Relaxed surfaces of Hf2ZrB5Pb (Cmcm)

Miller indices refer to the conventional cell with roughly a = 3.5 Å, b = 40.9 Å, c = 3.2 Å. A slab's termination, or an adsorbate's site, needn't be the most stable one. Unless it was free, the lattice is the bulk crystal's, which may come from another functional.

A (010) slab (10 B, 4 Hf, 2 Pb and 2 Zr atoms), relaxed in r2SCAN:
18
Lattice="3.1531 0 0 0 3.4468 0 0 0 33.4335" pbc="T T F"
Pb 2.365 0 7.399
Zr 0.788 1.723 9.862
B 2.365 0 10.851
B 0.788 0 11.696
Hf 2.365 1.723 12.611
B 0.788 0 13.553
B 2.365 0 14.445
Hf 0.788 1.723 15.353
B 2.365 0 16.269
B 0.788 0 17.165
Hf 2.365 1.723 18.081
B 0.788 0 18.988
B 2.365 0 19.881
Hf 0.788 1.723 20.822
B 2.365 0 21.737
B 0.788 0 22.583
Zr 2.365 1.723 23.571
Pb 0.788 0 26.035

A (131) slab (50 B, 20 Hf, 10 Pb and 10 Zr atoms), relaxed in r2SCAN:
90
Lattice="4.6714 0 0 -1.2716 21.4318 0 0 0 25.9984" pbc="T T F"
Pb -0.265 7.878 7.081
Zr 2.029 6.004 7.448
B -0.271 5.276 7.655
Hf 2.022 0.705 7.77
B 4.402 1.542 7.823
B 3.136 21.296 7.891
Hf 0.75 16.676 8.027
B 3.149 17.531 8.045
B 3.155 15.833 8.148
B 3.27 2.542 8.712
Hf 0.932 3.468 8.742
B 3.282 4.405 8.686
B 2.001 18.537 8.946
Hf -0.342 19.452 8.94
B 1.998 20.37 8.872
Pb 2.103 11.859 9.081
Zr -0.313 14.038 9.183
B 2.031 14.991 9.189
Pb 2.262 8.663 9.422
B 2.223 5.302 9.837
Zr -0.097 6.3 9.856
B 2.219 1.7 10.005
Hf 4.546 0.806 10.109
B 0.947 21.321 10.072
B 0.949 17.705 10.228
B 0.95 15.866 10.331
Hf 3.286 16.781 10.353
B 1.147 4.501 11.023
B 1.149 2.653 11.106
Hf 3.485 3.59 11.073
B -0.126 18.656 11.329
Hf 2.207 19.555 11.288
B -0.128 20.465 11.252
Pb -0.101 11.669 11.498
Zr 2.222 14.036 11.528
B -0.118 15.035 11.494
Pb 0.094 8.597 11.966
Zr 2.419 6.418 12.144
B 0.091 5.401 12.182
B 0.091 1.806 12.337
Hf 2.418 0.896 12.389
B -1.181 21.416 12.41
B 3.495 15.938 12.641
Hf 1.147 16.865 12.622
B 3.491 17.802 12.564
B 3.697 2.745 13.434
Hf 1.37 3.683 13.377
B 3.692 4.61 13.357
Hf 0.098 19.652 13.61
B 2.426 20.563 13.588
B 2.425 18.742 13.662
B 2.425 15.147 13.817
Zr 0.097 14.13 13.854
Pb 2.423 11.951 14.032
B 2.634 5.513 14.504
Zr 0.294 6.512 14.47
Pb 2.618 8.878 14.5
B 2.645 0.083 14.747
Hf 0.309 0.993 14.71
B 2.643 1.892 14.669
Hf -0.968 16.958 14.925
B 1.367 17.895 14.893
B 1.37 16.047 14.975
Hf 3.902 3.767 15.646
B 1.567 4.681 15.667
B 1.567 2.843 15.77
Hf 2.642 19.742 15.89
B 0.298 20.658 15.926
B 0.297 18.848 15.993
Zr 2.614 14.248 16.143
B 0.293 15.246 16.162
Pb 0.254 11.885 16.576
B 0.485 5.557 16.809
Zr 2.829 6.51 16.815
Pb 0.413 8.688 16.917
B 0.518 0.178 17.127
Hf 2.859 1.096 17.058
B 0.515 2.011 17.052
B -0.765 16.143 17.312
Hf 1.584 17.08 17.256
B -0.754 18.006 17.286
B 4.033 4.714 17.851
B 4.039 3.017 17.954
Hf 1.766 3.872 17.971
B 2.78 20.683 18.108
B 2.786 19.006 18.175
Hf 0.494 19.843 18.229
B 2.787 15.272 18.344
Zr 0.488 14.544 18.55
Pb 2.782 12.67 18.917

A (041) slab (40 B, 16 Hf, 8 Pb and 8 Zr atoms), relaxed in r2SCAN:
72
Lattice="3.4468 0 0 1.7234 21.6312 0 0 0 27.9151" pbc="T T F"
Zr 1.724 14.617 6.936
B 3.447 16.071 7.557
Pb 3.447 12.248 7.843
Pb 1.723 5.881 8.028
B 3.447 17.743 7.961
Hf 1.723 19.52 8.241
B 3.447 14.748 8.784
B 3.447 21.232 8.766
B 1.723 1.28 9.161
Hf 1.724 16.508 9.221
Hf 3.447 3.04 9.4
B 3.447 18.266 9.638
B 1.723 4.691 9.959
B 3.447 20 10.029
Zr 1.723 13.441 10.139
Hf 3.447 0.128 10.42
B 3.447 15.221 10.539
B 1.723 1.86 10.828
B 3.447 17.023 10.967
Pb 3.447 10.555 11.122
B 1.723 3.614 11.235
Zr 3.447 5.448 11.435
Hf 1.723 18.761 11.373
B 3.447 20.521 11.771
B 3.447 14.036 11.883
B 1.723 0.661 12.176
Hf 1.723 15.742 12.288
Hf 3.447 2.451 12.576
B 3.447 17.522 12.69
B 1.723 4.198 12.944
B 3.447 19.304 13.097
Zr 1.724 12.72 13.168
Pb 1.723 7.113 13.437
Hf 1.723 21.062 13.505
B 3.447 14.493 13.613
B 1.723 1.193 13.89
B 3.447 16.301 14.025
B 1.723 3.002 14.302
Hf 1.723 18.064 14.41
Pb 3.447 10.382 14.478
Zr 3.447 4.774 14.747
B 3.447 19.822 14.818
B 3.447 13.297 14.971
B 3.447 21.604 15.225
Hf 1.724 15.044 15.339
Hf 3.447 1.753 15.627
B 3.447 16.834 15.74
B 1.723 3.459 16.033
B 3.447 18.606 16.144
Zr 1.723 12.047 16.48
Hf 1.723 20.365 16.542
B 3.447 13.881 16.68
Pb 1.723 6.94 16.793
B 1.723 0.472 16.948
B 3.447 15.635 17.087
B 1.723 2.273 17.376
Hf 1.723 17.366 17.496
Zr 3.447 4.054 17.776
B 3.447 19.126 17.886
B 3.447 12.804 17.956
B 3.447 20.86 18.277
Hf 1.724 14.455 18.515
Hf 3.447 0.987 18.694
B 3.447 16.215 18.754
B 1.723 2.747 19.131
B 3.447 17.895 19.149
Hf 1.723 19.606 19.674
Pb 3.447 11.613 19.888
B 3.447 21.383 19.954
Pb 1.723 5.247 20.072
B 1.723 1.424 20.359
Zr 3.447 2.878 20.979

A (041) slab (60 B, 24 Hf, 12 Pb and 12 Zr atoms), relaxed in r2SCAN:
108
Lattice="3.4468 0 0 1.7234 21.6312 0 0 0 34.1539" pbc="T T F"
Zr 1.723 14.818 7.01
B 3.447 16.269 7.625
Pb 3.447 12.445 7.904
B 3.447 17.937 8.034
Pb 1.724 6.229 8.151
Hf 1.723 19.71 8.305
B 3.447 21.408 8.82
B 3.447 14.953 8.858
B 1.723 1.455 9.195
Hf 1.723 16.711 9.289
Hf 3.447 3.206 9.409
B 3.447 18.462 9.711
B 1.723 4.85 9.943
B 3.447 20.19 10.097
Zr 1.723 13.665 10.207
Hf 3.447 0.313 10.467
B 3.447 15.434 10.614
B 1.723 2.04 10.857
Pb 3.446 10.79 10.999
B 3.447 17.228 11.044
B 1.723 3.792 11.238
Zr 3.447 5.62 11.433
Hf 1.723 18.964 11.442
B 3.447 20.719 11.837
B 3.447 14.252 11.951
B 1.723 0.858 12.223
Hf 1.723 15.955 12.365
Hf 3.447 2.641 12.589
B 3.447 17.734 12.77
B 1.723 4.386 12.934
Zr 1.723 12.921 13.218
B 3.447 19.513 13.172
Pb 1.723 7.456 13.317
Hf 1.723 21.276 13.568
B 3.447 14.708 13.685
B 1.723 1.409 13.934
B 3.447 16.515 14.1
B 1.723 3.22 14.316
Pb 3.447 10.408 14.268
Hf 1.723 18.277 14.499
Zr 3.446 5.006 14.679
B 3.447 20.047 14.89
B 3.447 13.514 15.023
B 1.723 0.205 15.282
Hf 1.723 15.253 15.414
Hf 3.447 1.996 15.666
B 3.447 17.045 15.821
B 1.724 3.723 16.034
B 3.447 18.834 16.219
Zr 1.724 12.228 16.374
Pb 1.722 6.951 16.618
Hf 1.723 20.609 16.61
B 3.447 14.018 16.753
B 1.723 0.745 17.003
B 3.447 15.83 17.151
B 1.723 2.558 17.401
Pb 3.448 9.625 17.536
Hf 1.723 17.598 17.544
Zr 3.447 4.348 17.78
B 3.447 19.373 17.935
B 3.447 12.853 18.12
B 3.447 21.162 18.333
Hf 1.723 14.58 18.487
Hf 3.447 1.323 18.74
B 3.447 16.371 18.872
B 1.723 3.061 19.131
B 3.447 18.159 19.264
Zr 1.724 11.569 19.475
Hf 1.723 19.93 19.655
B 3.447 13.356 19.838
Pb 1.723 6.168 19.886
B 1.723 0.06 20.054
B 3.447 15.167 20.22
B 1.723 1.868 20.469
Hf 1.723 16.931 20.586
Pb 3.447 9.12 20.837
Zr 3.447 3.655 20.936
B 3.447 18.694 20.982
B 3.447 12.19 21.22
B 3.447 20.473 21.384
Hf 1.723 13.934 21.565
Hf 3.447 0.621 21.789
B 3.447 15.718 21.931
B 1.723 2.323 22.203
B 3.447 17.488 22.317
Zr 1.724 10.955 22.721
Hf 1.723 19.243 22.712
B 3.447 12.783 22.916
B 3.447 20.979 23.11
Pb 1.724 5.785 23.155
B 3.447 14.536 23.297
B 1.723 1.142 23.539
Hf 1.723 16.262 23.687
Zr 3.447 2.911 23.947
B 3.447 18.017 24.057
B 3.447 11.726 24.211
B 3.447 19.745 24.443
Hf 1.724 13.369 24.744
Hf 1.724 21.496 24.865
B 3.447 15.12 24.959
B 1.724 1.623 25.296
B 3.447 16.799 25.334
Hf 1.723 18.496 25.849
Pb 3.446 10.346 26.003
B 3.447 20.27 26.12
Pb 1.723 4.131 26.25
B 1.723 0.307 26.529
Zr 3.447 1.758 27.144
